Relaxed crystal structures

Rb2TeSeS (Cc), relaxed in r2SCAN+rVV10:
{"group": "Cc", "cell": {"a": 7.787, "b": 10.794, "c": 7.877, "beta": 90.33}, "sites": [["Rb", "4a", 0, 0.4262, 0.12], ["Rb", "4a", -0.0133, 0.1032, 0.3162], ["Te", "4a", -0.0197, 0.2207, 0.7618], ["Se", "4a", 0.2339, 0.157, 0.9579], ["S", "4a", 0.7486, 0.1635, 0.9509]]}

Cs2OTe2 (Cc), relaxed in r2SCAN+rVV10:
{"group": "Cc", "cell": {"a": 7.772, "b": 13.986, "c": 7.168, "beta": 101.48}, "sites": [["Cs", "4a", 0, 0.426, 0.12], ["Cs", "4a", 0.9695, 0.1066, 0.4696], ["Te", "4a", 0.857, 0.1683, 0.963], ["Te", "4a", 0.2188, 0.1465, 1.0292], ["O", "4a", 0.7629, 0.059, 1.0725]]}

Cs2Te2S (Cc), no spin, relaxed in r2SCAN+rVV10:
{"group": "Cc", "cell": {"a": 8.26, "b": 11.682, "c": 8.356, "beta": 91.66}, "sites": [["Cs", "4a", 0, 0.4255, 0.12], ["Cs", "4a", 0.9559, 0.0993, 0.3208], ["Te", "4a", 0.9474, 0.2212, 0.7698], ["Te", "4a", 0.2155, 0.1521, -0.0373], ["S", "4a", 0.733, 0.1776, -0.05]]}

Cs4Te3SeS2 (P-1), relaxed in r2SCAN+rVV10:
{"group": "P-1", "cell": {"a": 7.989, "b": 11.69, "c": 8.282, "alpha": 90.11, "beta": 91.32, "gamma": 89.91}, "sites": [["Cs", "2i", 0.756, 0.4097, 0.9079], ["Cs", "2i", 0.2758, 0.0907, 0.3945], ["Cs", "2i", 0.7271, 0.0921, 0.1047], ["Cs", "2i", 0.2469, 0.4227, 0.5957], ["Te", "2i", 0.733, 0.2249, 0.5469], ["Te", "2i", 1.0063, 0.1592, 0.7448], ["S", "2i", 0.5093, 0.1818, 0.7288], ["Te", "2i", 0.2443, 0.2814, 0.0482], ["Se", "2i", 0.4928, 0.3412, 0.2405], ["S", "2i", 0.018, 0.322, 0.2286]]}

Cs4Te3SeS2 (Pm), relaxed in r2SCAN+rVV10:
{"group": "Pm", "cell": {"a": 8.091, "b": 10.68, "c": 4.348, "beta": 89.55}, "sites": [["Cs", "2c", 0.99, 0.3082, 0.41], ["Cs", "2c", 0.5078, 0.2016, 0.936], ["Te", "1a", 0.9519, 0, -0.0003], ["Te", "1a", 0.2212, 0, 0.4235], ["S", "1a", 0.7308, 0, 0.4091], ["Te", "1b", 0.4718, 0.5, 0.5113], ["Se", "1b", 0.7226, 0.5, 0.8878], ["S", "1b", 0.242, 0.5, 0.8844]]}
